Relaxed surfaces of MgZnSi2P4 (I-4)

Miller indices refer to the conventional cell with roughly a = 5.6 Å, c = 10.4 Å. A slab's termination, or an adsorbate's site, needn't be the most stable one. Unless it was free, the lattice is the bulk crystal's, which may come from another functional.

A (102) slab (6 Mg, 24 P, 12 Si and 6 Zn atoms), relaxed in r2SCAN+rVV10 with the first 16 atoms held:
48
Lattice="5.5091 0 0 0 15.1501 0 0 0 23.995" pbc="T T F"
P 1.331 3.604 10.941
Mg 2.755 1.565 11.023
Si 2.755 5.353 11.023
P 1.539 7.253 10.962
Si 2.755 9.14 11.023
Zn 2.755 12.928 11.023
P 1.216 14.76 11.026
P 1.424 10.944 11.163
P 4.085 9.176 12.832
Zn 0 3.349 12.914
P 3.97 5.182 12.917
Mg 0 7.137 12.914
Si 0 10.924 12.914
P 4.294 12.825 12.853
Si 0 14.712 12.914
P 4.178 1.365 13.054
P 1.1 7.76 6.95
P 1.612 11.268 6.943
P 1.058 3.568 7.057
P 1.266 14.875 7.275
Mg 2.348 5.623 7.497
Zn 2.403 1.796 7.685
Si 2.351 9.306 7.68
Si 2.453 13.108 7.791
Si 0.082 3.578 9.017
Mg 0.078 11.1 9.004
P 4.294 1.704 9.061
Zn 0.031 7.301 9.098
P 4.173 13.149 9.107
Si 5.503 14.984 9.133
P 4.176 5.361 9.221
P 4.005 9.18 9.161
P 1.364 14.735 14.715
P 1.524 3.219 14.779
Si 2.757 5.075 14.822
Zn 2.752 8.946 14.801
P 1.255 10.767 14.775
Si 2.819 1.337 14.898
P 1.49 6.966 14.958
Mg 2.856 12.731 14.989
Si 5.168 7.022 16.121
Si 5.14 10.772 16.272
Zn 5.12 14.531 16.303
Mg 5.184 3.01 16.436
P 4.01 5.255 16.682
P 4.156 8.855 16.808
P 3.678 1.111 16.903
P 4.243 12.479 17.135

A (110) slab (3 Mg, 12 P, 6 Si and 3 Zn atoms), relaxed in r2SCAN+rVV10 with the first 8 atoms held:
24
Lattice="6.4966 0 0 -1.8249 6.2351 0 0 0 24.2875" pbc="T T F"
P -0.802 5.367 11.056
Zn 3.248 0 11.203
Si -0.912 3.118 11.203
P 3.457 2.38 11.35
P 0.184 2.48 13.069
Mg 0 0 13.15
Si 2.336 3.118 13.15
P 2.343 5.362 13.232
P 3.322 2.256 6.842
P -0.792 5.623 7.31
Si 3.04 0.337 7.734
Zn 5.274 3.262 7.692
Mg 2.395 3.024 9.116
P 2.531 5.527 9.181
Si -1.817 6.225 9.217
P 0.043 2.234 9.374
P 3.371 2.244 14.937
Si 1.414 6.231 15.112
Zn -0.88 3.053 15.16
P -0.718 5.465 15.329
Si 6.25 0.423 16.611
Mg 2.156 3.254 16.843
P 2.444 5.76 17.035
P -0.108 2.395 17.375

A (121) slab (5 Mg, 20 P, 10 Si and 5 Zn atoms), relaxed in r2SCAN+rVV10 with the first 14 atoms held:
40
Lattice="6.4966 0 0 0.5109 10.1315 0 0 0 25.8775" pbc="T T F"
Mg 4.672 8.751 10.926
P 5.376 2.871 11.106
Si 3.248 2.247 11.525
P 4.488 6.494 11.955
Si 2.336 5.874 12.125
P 3.138 0.227 12.526
Zn 1.423 9.5 12.724
P 2.328 3.77 12.912
Mg 6.497 2.996 13.323
P 1.215 7.247 13.503
Si 5.584 6.622 13.923
P 6.313 0.738 14.352
Si 4.161 0.118 14.522
P 5.473 4.603 14.923
P 6.589 8.627 7.387
P 5.672 0.73 7.608
P 5.017 5.195 7.865
Si 4.856 7.307 7.978
Zn 3.526 0.733 8.453
Mg 2.768 4.559 8.707
P 3.349 8.685 8.675
Si 1.291 8.08 9.268
P 2.125 2.223 9.512
Si 6.461 1.38 9.685
P 1.275 5.978 10.09
Zn 5.538 5.135 10.294
P 0.501 9.555 10.695
Zn 3.246 3.74 15.147
P 4.587 8.139 15.245
P 2.982 1.436 15.909
Mg 2.201 7.668 15.86
Si 0.811 0.794 16.401
P 2.103 5.305 16.647
Si 6.539 4.448 16.957
Zn 5.911 7.935 17.183
P 1.299 9.127 17.677
P 0.189 2.398 17.843
Mg 4.249 2.026 17.964
Si 3.651 4.585 18.042
P 5.41 5.883 18.292

A (100) slab (4 Mg, 16 P, 8 Si and 4 Zn atoms), relaxed in r2SCAN+rVV10:
32
Lattice="5.5091 0 0 0 10.3983 0 0 0 25.2455" pbc="T T F"
P 1.825 4.609 7.222
P 3.525 6.154 7.324
Si 0.001 5.311 8.534
Si 2.433 7.814 8.56
Mg 0.538 9.633 8.677
Zn 2.478 3.032 8.791
P 4.436 3.755 9.758
P 1.42 1.28 9.945
P 3.928 8.998 9.861
P 1.125 6.604 9.954
Mg 2.786 5.174 11.133
Si 2.804 10.391 11.212
Si 0.046 2.534 11.25
Zn 5.375 7.892 11.397
P 4.142 1.291 12.449
P 1.224 3.891 12.644
P 1.53 9.09 12.602
P 4.121 6.491 12.797
Zn 2.888 2.693 13.849
Si 5.46 5.192 14.033
Si 2.709 7.733 13.995
Mg 5.478 10.373 14.113
P 1.63 1.405 15.291
P 1.334 6.479 15.3
P 4.336 3.799 15.385
P 3.828 8.954 15.488
Zn 0.277 8.231 16.455
Mg 2.217 4.434 16.569
Si 2.754 0.111 16.712
Si 0.322 2.615 16.685
P 4.738 0.954 17.922
P 0.93 9.808 18.023

A (102) slab (12 Mg, 48 P, 24 Si and 12 Zn atoms), relaxed in r2SCAN+rVV10 with the first 46 atoms held:
96
Lattice="5.5091 0 0 0 30.3003 0 0 0 25.6636" pbc="T T F"
P 4.294 12.825 10.74
P 4.294 27.975 10.74
Zn 0 3.349 10.801
P 3.97 5.182 10.804
Mg 0 7.137 10.801
Si 0 10.924 10.801
Si 0 14.712 10.801
Zn 0 18.499 10.801
P 3.97 20.332 10.804
Mg 0 22.287 10.801
Si 0 26.075 10.801
Si 0 29.862 10.801
P 4.178 1.365 10.941
P 4.178 16.515 10.941
P 1.539 3.246 12.631
P 1.331 14.747 12.61
P 1.539 18.396 12.631
P 1.331 29.897 12.61
Si 2.755 1.346 12.692
Si 2.755 5.134 12.692
Zn 2.755 8.921 12.692
P 1.216 10.754 12.695
Mg 2.755 12.709 12.692
Si 2.755 16.496 12.692
Si 2.755 20.284 12.692
Zn 2.755 24.071 12.692
P 1.216 25.904 12.695
Mg 2.755 27.859 12.692
P 1.424 6.937 12.832
P 1.424 22.087 12.832
P 4.085 5.169 14.5
P 4.294 8.818 14.522
P 4.085 20.319 14.5
P 4.294 23.968 14.522
P 3.97 1.175 14.585
Mg 0 3.13 14.582
Si 0 6.918 14.582
Si 0 10.705 14.582
Zn 0 14.493 14.582
P 3.97 16.326 14.585
Mg 0 18.28 14.582
Si 0 22.068 14.582
Si 0 25.855 14.582
Zn 0 29.643 14.582
P 4.178 12.509 14.722
P 4.178 27.659 14.722
P 4.282 3.937 7.697
P 1.614 7.178 8.619
P 1.077 18.869 8.635
P 0.848 3.715 8.654
P 1.503 22.407 8.67
P 1.013 14.709 8.842
Mg 2.621 1.797 8.867
Si 2.71 5.155 8.926
P 1.243 10.833 8.945
P 1.243 26.034 8.93
P 1.141 29.974 8.892
Mg 2.334 16.746 9.205
Si 2.428 9.016 9.381
Zn 2.355 12.905 9.396
Si 2.283 20.451 9.355
Si 2.395 24.252 9.446
Zn 2.376 28.111 9.388
P 4.111 9.16 10.781
P 4.116 24.304 10.765
P 1.488 10.652 16.342
P 1.253 21.915 16.447
P 1.365 25.877 16.382
P 1.524 29.51 16.449
Si 2.77 1.061 16.498
Zn 2.744 4.962 16.485
P 1.095 6.687 16.524
Si 2.819 12.507 16.534
P 1.506 14.367 16.482
Si 2.751 16.243 16.491
Zn 2.755 20.1 16.471
P 1.49 2.958 16.635
Mg 2.892 8.469 16.616
P 1.47 18.12 16.619
Si 2.817 27.634 16.563
Mg 2.862 23.883 16.662
Si 4.707 6.706 17.698
Si 5.166 2.974 17.811
Zn 5.36 11.232 17.753
Si 5.153 18.215 17.797
Si 5.14 21.947 17.944
Zn 5.125 25.69 17.967
Mg 5.135 14.316 18.131
Mg 5.19 29.278 18.101
P 4.014 1.202 18.367
P 3.947 16.475 18.389
P 4.099 4.774 18.548
P 4.147 20.036 18.488
P 3.648 12.321 18.609
P 3.667 27.394 18.573
P 4.248 23.644 18.819

A (116) slab (7 Mg, 28 P, 14 Si and 7 Zn atoms), relaxed in r2SCAN+rVV10 with the first 24 atoms held:
56
Lattice="7.7911 0 0 0 12.7909 0 0 0 24.3126" pbc="T T F"
Mg 0 4.227 10.327
Si 3.896 4.227 10.327
Zn 1.948 10.622 10.327
Si 5.843 10.622 10.327
P 5.99 0.048 10.719
P 1.801 0.197 10.653
P 0.082 6.685 10.699
P 3.814 6.416 10.819
Si 0 0.667 11.91
Mg 3.896 0.667 11.91
Si 1.948 7.063 11.91
Zn 5.843 7.063 11.91
P 5.696 9.429 12.237
P 3.977 3.126 12.283
P 2.095 9.28 12.303
P 7.71 2.857 12.402
Zn 1.948 3.504 13.494
Si 5.843 3.504 13.494
Mg 0 9.899 13.494
Si 3.896 9.899 13.494
P 1.801 5.87 13.82
P 5.99 5.721 13.886
P 0.082 12.358 13.866
P 3.814 12.089 13.986
P 1.715 7.435 7.228
P 0.14 1.29 7.264
P 3.721 0.958 7.419
Mg 7.341 11.712 7.434
P 5.989 7.189 7.48
Zn 2.512 5.339 7.638
Si 5.001 5.295 7.633
Si 4.675 11.84 7.606
Si 1.842 1.346 8.647
Zn 5.93 1.389 8.557
Mg 3.77 7.881 8.58
Si 0.072 7.682 8.656
P 5.702 3.739 9.113
P 3.96 10.355 9.142
P 2.082 3.576 9.169
P 7.722 9.926 9.2
Si 0.07 6.168 15.127
Mg 3.895 6.341 15.147
Si 1.887 12.603 15.101
Zn 5.843 12.754 15.069
P 1.827 2.027 15.481
P 5.511 2.372 15.487
P 0.078 8.383 15.647
P 4.106 8.869 15.551
Si 3.52 3.168 16.146
Si 6.156 9.604 16.169
Zn 1.984 9.606 16.293
Mg 7.645 3.114 16.534
P 6.728 11.536 16.998
P 2.992 5.032 17.148
P 1.19 11.62 17.063
P 0.77 5.298 17.157

A (103) slab (8 Mg, 32 P, 16 Si and 8 Zn atoms), relaxed in r2SCAN+rVV10 with the first 22 atoms held:
64
Lattice="10.1443 0 0 2.9919 10.6043 0 0 0 26.055" pbc="T T F"
P 3.901 0.498 11.185
P 5.397 5.801 11.185
Mg 6.825 3.799 11.561
Mg 8.321 9.101 11.561
P 9.152 4.621 11.875
P 10.648 9.923 11.875
Si 10.401 2.79 12.294
Si 11.897 8.092 12.294
P 2.393 3.45 12.602
P 3.889 8.752 12.602
Si 3.833 1.781 13.028
Si 5.329 7.083 13.028
P 5.872 2.588 13.514
P 7.368 7.89 13.514
Zn 7.41 0.772 13.761
Zn 8.906 6.074 13.761
P 9.557 1.765 14.119
P 11.053 7.067 14.119
Mg 2.337 5.065 14.494
Mg 3.833 10.367 14.494
P 3.168 0.585 14.809
P 4.664 5.887 14.809
P 4.701 0.197 7.679
P 5.564 4.951 7.862
P 11.353 10.028 8.041
P 9.876 4.536 8.108
Si 5.56 10.603 8.097
Zn 7.65 3.894 8.35
Zn 9.22 9.175 8.388
Mg 1.372 2.629 8.556
Mg 2.49 8.114 8.765
P 4.934 8.6 8.828
P 3.92 3.675 8.85
Si 6.155 6.696 9.293
Si 4.838 1.649 9.383
P 8.309 7.39 9.618
P 6.97 2.138 9.758
Si 8.373 0.417 9.999
Si 9.795 5.696 9.976
P 10.388 1.349 10.543
P 11.825 6.587 10.563
Zn 3.266 4.814 10.826
Zn 4.718 10.114 10.806
Si 5.849 4.07 15.233
Si 7.459 9.351 15.199
P 7.994 4.737 15.609
P 9.577 10.066 15.651
Si 9.335 2.983 15.985
Si 11.024 8.337 15.986
P 1.311 3.652 16.365
P 2.985 9.028 16.52
Zn 2.996 2.032 16.675
Zn 4.586 7.243 16.734
P 6.626 8.422 17.114
P 4.841 3.45 17.194
Mg 8.366 6.578 17.23
Si 1.872 5.378 17.531
Mg 6.22 1.154 17.57
Si 0.14 0.27 17.667
P 8.734 1.826 17.824
P 10.7 7.122 17.906
P 3.993 5.314 18.157
Si 6.843 10.398 18.182
P 2.01 0.891 18.674

A (103) slab (4 Mg, 16 P, 8 Si and 4 Zn atoms), relaxed in r2SCAN+rVV10 with the first 13 atoms held:
32
Lattice="5.5091 0 0 -2.7546 9.7632 0 0 0 25.6299" pbc="T T F"
P 1.424 9.611 10.58
Zn 0 1.822 10.827
P 3.97 3.619 11.185
Mg 0 5.537 11.561
P -1.424 7.553 11.875
Si 0 9.253 12.294
P 1.539 1.366 12.602
Si 2.755 3.206 13.028
P 1.424 4.948 13.514
Zn 2.755 6.922 13.761
P 1.216 8.719 14.119
Mg 0 0.874 14.494
P 4.085 2.89 14.809
P 4.082 4.457 7.627
Si -0.665 2.43 8.041
P -1.626 8.331 8.084
Zn -0.351 6.418 8.361
Mg 2.834 0.367 8.525
P 1.361 2.397 8.912
Si 2.684 4.197 9.333
P 1.557 6.097 9.702
Si 2.864 7.945 9.988
Si 0 4.545 15.231
P -1.228 6.432 15.702
Si 0.059 8.302 15.997
P 1.662 0.417 16.399
Zn 2.853 2.454 16.723
P 0.93 3.779 17.193
Mg 2.323 6.068 17.299
Si 5.355 0.389 17.552
P 1.336 8.335 17.891
P -0.661 2.465 18.205

A (116) slab (14 Mg, 56 P, 28 Si and 14 Zn atoms), relaxed in r2SCAN+rVV10 with the first 44 atoms held:
112
Lattice="12.7909 0 0 0 15.5822 0 0 0 25.404" pbc="T T F"
Mg 4.227 0 11.418
Si 10.622 1.948 11.418
Si 4.227 3.896 11.418
Zn 10.622 5.843 11.418
Mg 4.227 7.791 11.418
Si 10.622 9.739 11.418
Si 4.227 11.687 11.418
Zn 10.622 13.634 11.418
P 0.197 5.99 11.745
P 0.197 13.782 11.745
P 0.048 1.801 11.811
P 6.685 7.71 11.791
P 0.048 9.592 11.811
P 6.685 15.501 11.791
P 6.416 3.977 11.91
P 6.416 11.768 11.91
Si 0.667 0 13.002
Zn 7.063 1.948 13.002
Mg 0.667 3.896 13.002
Si 7.063 5.843 13.002
Si 0.667 7.791 13.002
Zn 7.063 9.739 13.002
Mg 0.667 11.687 13.002
Si 7.063 13.634 13.002
P 9.429 2.095 13.328
P 9.429 9.886 13.328
P 3.126 3.814 13.374
P 9.28 5.696 13.394
P 3.126 11.605 13.374
P 9.28 13.487 13.394
P 2.857 0.082 13.494
P 2.857 7.873 13.494
Mg 9.899 0 14.585
Si 3.504 1.948 14.585
Si 9.899 3.896 14.585
Zn 3.504 5.843 14.585
Mg 9.899 7.791 14.585
Si 3.504 9.739 14.585
Si 9.899 11.687 14.585
Zn 3.504 13.634 14.585
P 5.87 5.99 14.911
P 5.87 13.782 14.911
P 12.358 7.71 14.958
P 12.358 15.501 14.958
P 3.572 15.43 7.547
P 7.433 6.083 8.325
P 1.287 7.692 8.337
P 7.42 13.821 8.334
Mg 11.8 0.536 8.462
P 6.913 1.736 8.54
P 0.932 4.117 8.486
Mg 11.712 8.293 8.515
P 7.126 9.619 8.523
P 0.971 11.875 8.5
Zn 5.164 13.363 8.516
P 1.535 15.506 8.535
Si 5.228 10.671 8.58
Si 4.775 1.314 8.656
Si 11.824 3.15 8.716
Si 11.832 10.942 8.709
Zn 5.316 5.929 8.939
Mg 7.696 3.913 9.653
Si 1.281 6.003 9.719
Zn 1.413 9.675 9.683
Mg 7.823 11.797 9.696
Si 7.67 15.502 9.704
Zn 1.295 2.008 9.78
Si 7.691 7.779 9.754
Si 1.451 13.631 9.843
P 9.959 0.075 10.22
P 10.275 3.817 10.199
P 3.765 9.897 10.164
P 10.339 11.627 10.23
P 3.556 2.139 10.276
P 3.504 5.694 10.274
P 9.935 7.868 10.271
P 3.629 13.475 10.313
P 5.719 9.583 15.063
P 5.717 1.904 15.183
P 12.072 4.009 15.162
P 12.091 11.765 15.16
Zn 12.691 1.948 16.159
Si 12.674 5.934 16.246
Zn 0.004 9.71 16.217
Si 12.603 13.707 16.21
Si 6.15 15.517 16.235
Si 6.194 7.703 16.277
Mg 6.343 11.688 16.272
P 2.235 2.234 16.474
P 8.765 3.726 16.635
Mg 6.068 4.212 16.637
P 2.409 9.981 16.612
P 8.875 11.476 16.636
P 2.026 13.702 16.569
P 2.102 5.865 16.72
P 8.437 7.737 16.705
P 8.367 15.516 16.734
Si 3.366 4.107 16.974
Si 9.553 1.68 17.244
Si 9.67 9.422 17.222
Si 3.169 12.003 17.236
Zn 9.638 5.819 17.371
Zn 9.595 13.606 17.373
Mg 3.096 0.149 17.52
Mg 3.406 7.839 17.609
P 11.487 1.094 18.08
P 11.576 8.87 18.147
P 11.597 14.427 18.149
P 11.646 6.618 18.18
P 5.543 6.873 18.168
P 5.013 12.587 18.247
P 5.252 14.812 18.24

A (321) slab (14 Mg, 56 P, 28 Si and 14 Zn atoms), relaxed in r2SCAN+rVV10 with the first 44 atoms held:
112
Lattice="12.9933 0 0 1.314 16.0671 0 0 0 24.9021" pbc="T T F"
Zn 5.073 5.577 10.561
Zn 11.57 5.577 10.561
P 2.848 6.384 10.915
P 9.345 6.384 10.915
Si 1.314 15.123 10.939
Si 7.811 15.123 10.939
P 5.659 15.722 11.173
P 12.156 15.722 11.173
Si 2.737 8.601 11.317
Si 9.234 8.601 11.317
P 7.107 9.353 11.353
P 13.603 9.353 11.353
Mg 4.161 2.08 11.695
Mg 10.657 2.08 11.695
P 1.833 2.947 11.828
P 8.329 2.947 11.828
Zn 6.898 11.626 12.073
Zn 13.395 11.626 12.073
P 4.673 12.433 12.426
P 11.17 12.433 12.426
Si 1.825 5.105 12.451
Si 8.322 5.105 12.451
P 6.17 5.703 12.685
P 12.666 5.703 12.685
Si 4.562 14.65 12.829
Si 11.059 14.65 12.829
P 2.435 15.402 12.865
P 8.932 15.402 12.865
Mg 5.986 8.129 13.207
Mg 12.482 8.129 13.207
P 3.658 8.996 13.34
P 10.154 8.996 13.34
Zn 0.912 1.608 13.585
Zn 7.409 1.608 13.585
P 5.184 2.415 13.938
P 11.681 2.415 13.938
Si 3.65 11.154 13.963
Si 10.147 11.154 13.963
P 1.498 11.753 14.196
P 7.995 11.753 14.196
Si 5.073 4.632 14.341
Si 11.57 4.632 14.341
P 2.946 5.384 14.377
P 9.443 5.384 14.377
P 10.717 0.835 6.942
Mg 0.108 1.282 7.411
P 6.68 10.324 7.706
P 13.19 10.32 7.707
P 5.238 0.476 7.798
P 2.083 3.144 7.98
P 4.671 13.28 7.961
P 11.243 13.343 7.955
P 8.419 3.469 8.055
Si 10.385 2.485 8.247
Zn 2.307 9.918 8.321
Zn 8.779 9.872 8.315
Si 4.156 2.278 8.431
P 5.818 6.829 8.609
P 12.376 6.776 8.614
Si 6.455 12.361 8.644
Si 12.968 12.351 8.672
Zn 11.547 15.478 8.844
Mg 1.576 5.671 8.857
Mg 8.042 5.837 8.87
P 7.094 0.392 9.148
Zn 4.768 15.342 9.072
P 1.163 0.206 9.392
Si 12.562 8.823 9.378
Si 6.037 8.85 9.39
P 11.846 3.279 9.72
Si 7.363 2.58 9.806
P 3.953 9.698 9.801
P 10.46 9.665 9.758
Si 0.99 2.404 9.858
P 5.283 3.416 9.861
Mg 3.783 12.228 10.111
Mg 10.276 12.212 10.079
P 1.373 12.939 10.293
P 7.87 12.947 10.26
P 5.529 15.126 14.794
P 12.105 15.098 14.76
Mg 1.447 14.141 14.903
Mg 7.844 14.135 14.902
Zn 2.976 7.587 15.142
Zn 9.17 7.734 15.067
P 0.795 8.381 15.306
P 6.962 8.493 15.529
Si 4.19 1.19 15.56
Si 10.734 1.17 15.568
P 8.526 1.732 15.756
P 1.998 1.824 15.763
Si 13.615 10.544 15.931
P 4.773 11.437 15.902
Mg 7.979 4.147 16.004
Mg 1.501 4.289 16.137
Si 7.022 10.766 16.105
P 11.279 10.867 16.052
Si 12.133 7.404 16.243
Zn 4.309 13.753 16.215
Zn 10.713 14.363 16.386
P 5.694 5.009 16.461
P 12.122 5.184 16.484
Si 5.472 7.225 16.501
Si 0.66 0.369 16.841
P 10.566 8.839 16.809
Si 7.073 0.414 16.864
Mg 3.027 10.105 17.128
P 2.373 14.385 17.279
P 3.61 7.693 17.45
P 8.719 14.414 17.355
P 11.73 1.163 17.502
P 5.213 1.301 17.492

A (101) slab (6 Mg, 24 P, 12 Si and 6 Zn atoms), relaxed in r2SCAN+rVV10 with the first 20 atoms held:
48
Lattice="6.4966 0 0 -1.8249 9.9788 0 0 0 28.2934" pbc="T T F"
Mg 4.161 1.094 11.397
Mg 0 6.083 11.397
P 3.138 3.272 12.028
P -1.023 8.261 12.028
Zn 0.912 2.614 12.614
Zn 3.248 7.604 12.614
P -0.184 4.597 13.384
P 2.152 9.587 13.384
Si 4.161 4.135 13.831
Si 0 9.124 13.831
P 0.704 1.013 14.38
P 3.04 6.002 14.38
Si 5.073 0.666 15.048
Si 0.912 5.656 15.048
P 4.153 2.669 15.533
P -0.008 7.659 15.533
Mg 1.825 2.187 16.265
Mg 4.161 7.177 16.265
P 0.802 4.365 16.896
P 3.138 9.355 16.896
P 1.542 7.075 7.04
P 5.702 1.195 7.461
Zn -0.3 6.325 8.048
Zn 3.521 1.686 8.211
P 2.127 3.578 8.349
P 4.297 9.085 8.356
Si 0.06 2.761 8.938
Si 2.266 8.068 8.87
P 5.366 4.705 9.436
P 1.088 9.868 9.545
Si 3.182 4.55 10.11
Si -1.013 9.632 10.235
P 2.4 6.618 10.626
P 0.006 1.621 10.823
Zn 5.084 3.678 17.441
Zn 0.925 8.668 17.439
P 1.617 0.654 18.206
P 3.952 5.643 18.203
Si 5.988 0.198 18.757
Si 1.827 5.191 18.755
P 4.825 2.118 19.281
P 0.662 7.109 19.276
Si 2.662 1.745 19.906
Si 4.999 6.727 19.91
P 1.824 3.783 20.524
Mg -0.722 4.123 20.493
P 4.16 8.769 20.525
Mg 1.615 9.109 20.487

A (101) slab (6 Mg, 24 P, 12 Si and 6 Zn atoms), relaxed in r2SCAN+rVV10 with the first 20 atoms held:
48
Lattice="6.4966 0 0 -1.8249 9.9788 0 0 0 28.2934" pbc="T T F"
Mg 4.161 1.094 11.397
Mg 0 6.083 11.397
P 3.138 3.272 12.028
P -1.023 8.261 12.028
Zn 0.912 2.614 12.614
Zn 3.248 7.604 12.614
P -0.184 4.597 13.384
P 2.152 9.587 13.384
Si 4.161 4.135 13.831
Si 0 9.124 13.831
P 0.704 1.013 14.38
P 3.04 6.002 14.38
Si 5.073 0.666 15.048
Si 0.912 5.656 15.048
P 4.153 2.669 15.533
P -0.008 7.659 15.533
Mg 1.825 2.187 16.265
Mg 4.161 7.177 16.265
P 0.802 4.365 16.896
P 3.138 9.355 16.896
P 1.501 7.167 7.012
P 5.691 1.202 7.468
Zn -0.267 6.291 8.043
Zn 3.507 1.689 8.212
P 2.118 3.58 8.347
P 4.29 9.097 8.353
Si 0.058 2.758 8.945
Si 2.26 8.078 8.87
P 5.367 4.699 9.438
P 1.084 9.871 9.555
Si 3.178 4.551 10.107
Si -1.018 9.63 10.233
P 2.399 6.62 10.62
P 0.006 1.618 10.827
Zn 5.085 3.672 17.443
Zn 0.925 8.662 17.442
P 1.619 0.651 18.201
P 3.955 5.639 18.198
Si 5.992 0.193 18.755
Si 1.832 5.186 18.753
P 4.83 2.112 19.286
P 0.668 7.103 19.282
Si 2.667 1.736 19.903
Si 5.003 6.719 19.907
P 1.828 3.774 20.52
Mg -0.715 4.115 20.496
P 4.165 8.761 20.521
Mg 1.623 9.102 20.491

A (314) slab (8 Mg, 32 P, 16 Si and 8 Zn atoms), relaxed in r2SCAN+rVV10 with the first 24 atoms held:
64
Lattice="6.4966 0 0 -1.8249 16.7833 0 0 0 25.7359" pbc="T T F"
P -0.008 9.941 11.222
Si 0.912 7.884 11.34
Zn 3.248 16.275 11.34
P 3.977 1.613 11.502
P 0.704 3.246 12.047
P 3.138 11.96 12.035
Si 1.825 1.3 12.063
Mg 4.161 9.692 12.063
P 4.153 5.166 12.67
Si 5.073 3.109 12.787
Zn 0.912 11.5 12.787
P -0.184 13.621 12.949
Mg 1.825 4.917 13.511
P 0.802 7.185 13.483
Si 4.161 13.309 13.511
P 3.04 15.255 13.494
P 1.817 0.391 14.117
Zn 5.073 6.726 14.234
Si 0.912 15.117 14.234
P 3.977 8.847 14.396
P 4.963 2.41 14.93
P 0.704 10.48 14.942
Mg 5.986 0.142 14.958
Si 1.825 8.534 14.958
P 5.771 0.829 7.493
P 5.398 9.564 7.455
P 2.639 0.951 7.67
Mg 5.114 7.246 8.077
P 1.977 11.374 8.417
Si 2.373 16.371 8.352
P 3.672 5.06 8.643
Zn 3.427 9.6 8.687
Si 0.873 0.995 9.035
P -1.212 12.735 8.953
Mg 4.315 2.618 9.062
Si -0.121 10.755 9.083
Zn 1.496 4.954 9.257
P 0.339 3.057 9.832
Si 3.258 12.592 9.801
P 2.328 14.744 9.807
P -0.105 6.437 10.069
Mg -0.03 14.228 10.489
Si 4.226 6.031 10.584
P 3.052 8.011 10.552
P -0.979 16.532 10.833
P 4.165 12.375 15.58
Zn 2.74 1.966 15.684
P 1.603 4.027 15.787
Si 5.095 10.285 15.755
Mg 1.793 12.268 16.206
P 4.812 5.692 16.377
P 0.791 14.553 16.442
Si 5.972 3.761 16.456
Zn -1.483 14.224 16.664
P 1.777 7.41 16.944
Si 1.721 16.388 17.275
Si 2.746 5.293 17.373
Mg -0.597 7.592 17.546
P 3.888 16.033 17.542
Zn 3.217 8.899 17.744
Si 0.312 1.129 17.942
P 5.121 9.984 17.976
P 2.503 1.298 18.134
P 5.613 2.817 18.432
